Relaxed structures: P63/mmc C(0001) on R-3m NaInSe2(10-14)

20 cells of C(0001) on 3 of NaInSe2(10-14), with [10-10] along [20-2-1]; the film is strained by −2.6% and −2.8% in the plane and −0.4% along its normal. The learned potential PET-MAD placed the film on the substrate, for up to three pairs of terminations. DFT then relaxed up to 6 Å on each side of the interface, with the rest of the substrate held and the rest of the film rigid, and the same atoms of each slab alone.

The interface (C160In24Na24Se48), relaxed in r2SCAN+rVV10:
256
Lattice="0 8.2879 0 -11.9385 0 0 0 0 48" pbc="T T F"
Se -11.932 5.413 6.542
Se -7.953 5.413 6.542
Se -3.973 5.413 6.542
Na -9.943 3.137 6.755
Na -5.964 3.137 6.755
Na -1.984 3.137 6.755
Se -7.96 0.827 6.871
Se -3.981 0.827 6.871
Se -0.001 0.827 6.871
In -9.944 7.156 7.04
In -5.965 7.156 7.04
In -1.985 7.156 7.04
In -7.958 0.967 9.633
In -3.979 0.967 9.633
In 0 0.967 9.633
Na -7.959 5.081 9.574
Na -3.979 5.081 9.574
Na 0 5.081 9.574
Se -9.948 2.865 9.739
Se -5.969 2.865 9.739
Se -1.989 2.865 9.739
Se -9.949 7.309 9.69
Se -5.97 7.309 9.69
Se -1.99 7.309 9.69
Se -7.959 0.954 12.421
Se -3.98 0.954 12.421
Se 0 0.954 12.421
In -9.949 2.878 12.52
In -5.969 2.878 12.52
In -1.99 2.878 12.52
Na -9.949 7.022 12.52
Na -5.969 7.022 12.52
Na -1.99 7.022 12.52
Se -7.959 4.801 12.619
Se -3.98 4.801 12.619
Se 0 4.801 12.619
Se -9.949 2.865 15.289
Se -5.969 2.865 15.289
Se -1.99 2.865 15.289
Na -7.959 0.645 15.388
Na -3.98 0.645 15.388
Na 0 0.645 15.388
In -7.959 4.789 15.388
In -3.98 4.789 15.388
In 0 4.789 15.388
Se -9.949 6.712 15.487
Se -5.969 6.712 15.487
Se -1.99 6.712 15.487
Se -7.959 4.776 18.157
Se -3.98 4.776 18.157
Se 0 4.776 18.157
Na -9.949 2.556 18.256
Na -5.969 2.556 18.256
Na -1.99 2.556 18.256
In -9.949 6.699 18.256
In -5.969 6.699 18.256
In -1.99 6.699 18.256
Se -7.959 0.335 18.355
Se -3.98 0.335 18.355
Se 0 0.335 18.355
Se -9.949 6.687 21.026
Se -5.969 6.687 21.026
Se -1.99 6.687 21.026
In -7.959 0.322 21.125
In -3.98 0.322 21.125
In 0 0.322 21.125
Na -7.959 4.466 21.125
Na -3.98 4.466 21.125
Na 0 4.466 21.125
Se -9.949 2.246 21.223
Se -5.969 2.246 21.223
Se -1.99 2.246 21.223
Se -11.936 0.314 23.93
Se -7.967 0.313 23.933
Se -3.985 0.315 23.924
Se -3.994 4.156 23.947
In -9.953 2.207 24.026
In -5.976 2.21 24.016
In -1.992 2.213 24.01
Se -11.919 4.158 23.98
Se -7.981 4.158 23.99
Na -1.992 6.391 24.025
Na -9.954 6.396 24.133
Na -5.976 6.393 24.064
In -7.973 4.268 26.642
In -3.989 4.291 26.585
In -0.001 4.277 26.63
Se -9.956 2.321 26.847
Se -5.971 2.336 26.795
Se -1.996 2.343 26.771
Na -7.961 0.024 26.966
Na -3.983 0.033 26.99
Na -0.006 0.024 26.978
Se -5.986 6.035 27.029
Se -1.995 6.053 26.951
Se -9.957 6.005 27.201
C -3.113 0.922 30.134
C -4.323 1.612 30.143
C -4.32 2.995 30.164
C -3.113 3.687 30.17
C -3.114 5.068 30.218
C -4.32 5.755 30.237
C -4.322 7.135 30.208
C -3.115 7.827 30.172
C -5.521 0.922 30.313
C -1.911 1.614 30.261
C -1.912 2.995 30.278
C -5.515 3.683 30.349
C -1.918 7.138 30.333
C -5.519 7.828 30.346
C -5.514 5.064 30.389
C -1.916 5.757 30.356
C -0.727 0.923 30.489
C -0.727 3.683 30.515
C -0.728 7.827 30.524
C -6.703 1.613 30.552
C -6.702 2.995 30.568
C -0.73 5.066 30.556
C -6.694 5.756 30.628
C -6.697 7.138 30.607
C -11.482 1.613 30.725
C -11.479 2.995 30.737
C -7.884 0.921 30.791
C -7.884 3.685 30.815
C -7.88 5.067 30.846
C -11.486 5.756 30.794
C -11.486 7.138 30.779
C -7.885 7.826 30.819
C -10.29 0.921 30.904
C -9.084 1.611 30.922
C -9.082 2.991 30.932
C -10.287 3.684 30.923
C -10.29 7.828 30.931
C -10.29 5.066 30.951
C -9.082 5.755 30.981
C -9.084 7.136 30.969
C -3.441 2.459 33.596
C -3.442 3.84 33.605
C -3.443 6.603 33.617
C -3.443 7.984 33.607
C -4.644 0.389 33.684
C -2.24 0.386 33.671
C -4.644 1.771 33.677
C -2.238 1.768 33.664
C -4.643 4.532 33.693
C -2.24 4.531 33.681
C -4.644 5.913 33.7
C -2.24 5.912 33.687
C -5.833 2.459 33.873
C -1.05 2.46 33.851
C -5.832 3.841 33.88
C -1.049 3.842 33.859
C -5.833 6.604 33.891
C -1.052 6.604 33.868
C -5.831 7.986 33.882
C -1.05 7.986 33.859
C -11.804 0.388 34.073
C -7.015 0.388 34.097
C -11.804 1.77 34.068
C -7.017 1.769 34.091
C -11.804 4.531 34.082
C -7.014 4.532 34.104
C -11.807 5.913 34.086
C -7.017 5.914 34.108
C -10.612 2.459 34.24
C -10.612 3.841 34.247
C -10.614 7.984 34.247
C -9.412 0.388 34.311
C -9.41 1.769 34.308
C -8.209 2.461 34.255
C -8.209 3.843 34.26
C -9.411 4.533 34.318
C -9.412 5.914 34.321
C -10.615 6.603 34.253
C -8.209 6.605 34.268
C -8.209 7.987 34.262
C -10.642 1.314 37.443
C -8.254 1.314 37.443
C -5.867 1.314 37.443
C -3.479 1.314 37.443
C -1.091 1.314 37.443
C -11.836 2.006 37.443
C -9.448 2.006 37.443
C -7.06 2.006 37.443
C -4.673 2.006 37.443
C -2.285 2.006 37.443
C -11.836 3.386 37.443
C -9.448 3.386 37.443
C -7.06 3.386 37.443
C -4.673 3.386 37.443
C -2.285 3.386 37.443
C -10.642 4.078 37.443
C -8.254 4.078 37.443
C -5.867 4.078 37.443
C -3.479 4.078 37.443
C -1.091 4.078 37.443
C -10.642 5.458 37.443
C -8.254 5.458 37.443
C -5.867 5.458 37.443
C -3.479 5.458 37.443
C -1.091 5.458 37.443
C -11.836 6.15 37.443
C -9.448 6.15 37.443
C -7.06 6.15 37.443
C -4.673 6.15 37.443
C -2.285 6.15 37.443
C -11.836 7.53 37.443
C -9.448 7.53 37.443
C -7.06 7.53 37.443
C -4.673 7.53 37.443
C -2.285 7.53 37.443
C -10.642 8.222 37.443
C -8.254 8.222 37.443
C -5.867 8.222 37.443
C -3.479 8.222 37.443
C -1.091 8.222 37.443
C -11.86 0.614 40.967
C -9.473 0.614 40.967
C -7.085 0.614 40.967
C -4.697 0.614 40.967
C -2.31 0.614 40.967
C -11.86 1.994 40.969
C -9.473 1.994 40.969
C -7.085 1.994 40.969
C -4.697 1.994 40.969
C -2.31 1.994 40.969
C -10.666 2.686 40.967
C -8.279 2.686 40.967
C -5.891 2.686 40.967
C -3.503 2.686 40.967
C -1.116 2.686 40.967
C -10.666 4.066 40.969
C -8.279 4.066 40.969
C -5.891 4.066 40.969
C -3.503 4.066 40.969
C -1.116 4.066 40.969
C -11.86 4.758 40.967
C -9.473 4.758 40.967
C -7.085 4.758 40.967
C -4.697 4.758 40.967
C -2.31 4.758 40.967
C -11.86 6.138 40.969
C -9.473 6.138 40.969
C -7.085 6.138 40.969
C -4.697 6.138 40.969
C -2.31 6.138 40.969
C -10.666 6.83 40.967
C -8.279 6.83 40.967
C -5.891 6.83 40.967
C -3.503 6.83 40.967
C -1.116 6.83 40.967
C -10.666 8.21 40.969
C -8.279 8.21 40.969
C -5.891 8.21 40.969
C -3.503 8.21 40.969
C -1.116 8.21 40.969

The strained slab of P63/mmc C(0001) alone (C160), relaxed in r2SCAN+rVV10:
160
Lattice="0 8.2879 0 -11.9385 0 0 0 0 25.6" pbc="T T F"
C -3.168 0.793 7.597
C -3.168 3.557 7.597
C -3.168 4.939 7.597
C -3.165 7.699 7.596
C -4.378 1.483 7.659
C -1.963 1.483 7.71
C -4.376 2.864 7.659
C -1.963 2.866 7.71
C -4.379 5.625 7.659
C -1.962 5.628 7.709
C -4.374 7.007 7.66
C -1.959 7.01 7.711
C -5.568 0.791 7.876
C -5.568 3.554 7.874
C -5.569 4.936 7.875
C -5.568 7.695 7.874
C -0.775 0.796 7.955
C -0.777 3.556 7.955
C -0.776 4.939 7.955
C -0.774 7.701 7.955
C -11.536 1.484 8.239
C -6.746 1.48 8.158
C -11.539 2.867 8.238
C -6.743 2.862 8.16
C -11.537 5.626 8.239
C -6.745 5.625 8.159
C -11.538 7.008 8.239
C -6.745 7.008 8.16
C -7.932 0.792 8.408
C -7.929 3.553 8.406
C -7.93 4.936 8.408
C -7.932 7.696 8.407
C -10.346 0.795 8.457
C -9.136 1.484 8.523
C -9.136 2.866 8.522
C -10.347 3.554 8.457
C -10.346 4.937 8.456
C -9.136 5.626 8.524
C -9.139 7.008 8.521
C -10.348 7.7 8.457
C -3.36 2.324 11.088
C -3.357 3.705 11.09
C -3.361 6.467 11.088
C -3.358 7.849 11.09
C -4.562 0.25 11.183
C -2.153 0.25 11.159
C -4.56 1.632 11.185
C -2.156 1.632 11.158
C -4.561 4.393 11.183
C -2.153 4.396 11.158
C -4.561 5.775 11.185
C -2.156 5.778 11.158
C -5.748 2.321 11.392
C -0.966 2.323 11.352
C -5.748 3.704 11.394
C -0.964 3.705 11.352
C -5.749 6.465 11.392
C -0.965 6.467 11.351
C -5.748 7.847 11.394
C -0.963 7.849 11.352
C -6.929 0.25 11.626
C -11.721 0.252 11.586
C -11.722 1.634 11.586
C -6.932 1.632 11.623
C -11.721 4.396 11.586
C -6.93 4.394 11.626
C -11.722 5.777 11.586
C -6.932 5.776 11.623
C -9.327 0.251 11.842
C -9.329 1.632 11.842
C -10.531 2.324 11.767
C -8.125 2.322 11.79
C -10.53 3.706 11.769
C -8.123 3.704 11.791
C -9.326 4.394 11.842
C -9.329 5.776 11.841
C -10.531 6.469 11.767
C -8.125 6.466 11.79
C -10.53 7.85 11.769
C -8.123 7.848 11.791
C -10.555 1.081 14.969
C -8.167 1.081 14.969
C -5.78 1.081 14.969
C -3.392 1.081 14.969
C -1.004 1.081 14.969
C -11.749 1.772 14.969
C -9.361 1.772 14.969
C -6.973 1.772 14.969
C -4.586 1.772 14.969
C -2.198 1.772 14.969
C -11.749 3.153 14.969
C -9.361 3.153 14.969
C -6.973 3.153 14.969
C -4.586 3.153 14.969
C -2.198 3.153 14.969
C -10.555 3.844 14.969
C -8.167 3.844 14.969
C -5.779 3.844 14.969
C -3.392 3.844 14.969
C -1.004 3.844 14.969
C -10.555 5.225 14.969
C -8.167 5.225 14.969
C -5.78 5.225 14.969
C -3.392 5.225 14.969
C -1.004 5.225 14.969
C -11.749 5.916 14.969
C -9.361 5.916 14.969
C -6.973 5.916 14.969
C -4.586 5.916 14.969
C -2.198 5.916 14.969
C -11.749 7.297 14.969
C -9.361 7.297 14.969
C -6.973 7.297 14.969
C -4.586 7.297 14.969
C -2.198 7.297 14.969
C -10.555 7.988 14.969
C -8.167 7.988 14.969
C -5.779 7.988 14.969
C -3.392 7.988 14.969
C -1.004 7.988 14.969
C -11.773 0.38 18.494
C -9.386 0.38 18.494
C -6.998 0.38 18.494
C -4.61 0.38 18.494
C -2.223 0.38 18.494
C -11.773 1.761 18.495
C -9.386 1.761 18.495
C -6.998 1.761 18.495
C -4.61 1.761 18.495
C -2.223 1.761 18.495
C -10.579 2.452 18.494
C -8.192 2.452 18.494
C -5.804 2.452 18.494
C -3.417 2.452 18.494
C -1.029 2.452 18.494
C -10.579 3.833 18.495
C -8.192 3.833 18.495
C -5.804 3.833 18.495
C -3.416 3.833 18.495
C -1.029 3.833 18.495
C -11.773 4.524 18.494
C -9.386 4.524 18.494
C -6.998 4.524 18.494
C -4.61 4.524 18.494
C -2.223 4.524 18.494
C -11.773 5.905 18.495
C -9.386 5.905 18.495
C -6.998 5.905 18.495
C -4.61 5.905 18.495
C -2.223 5.905 18.495
C -10.579 6.596 18.494
C -8.192 6.596 18.494
C -5.804 6.596 18.494
C -3.417 6.596 18.494
C -1.029 6.596 18.494
C -10.579 7.977 18.495
C -8.192 7.977 18.495
C -5.804 7.977 18.495
C -3.416 7.977 18.495
C -1.029 7.977 18.495
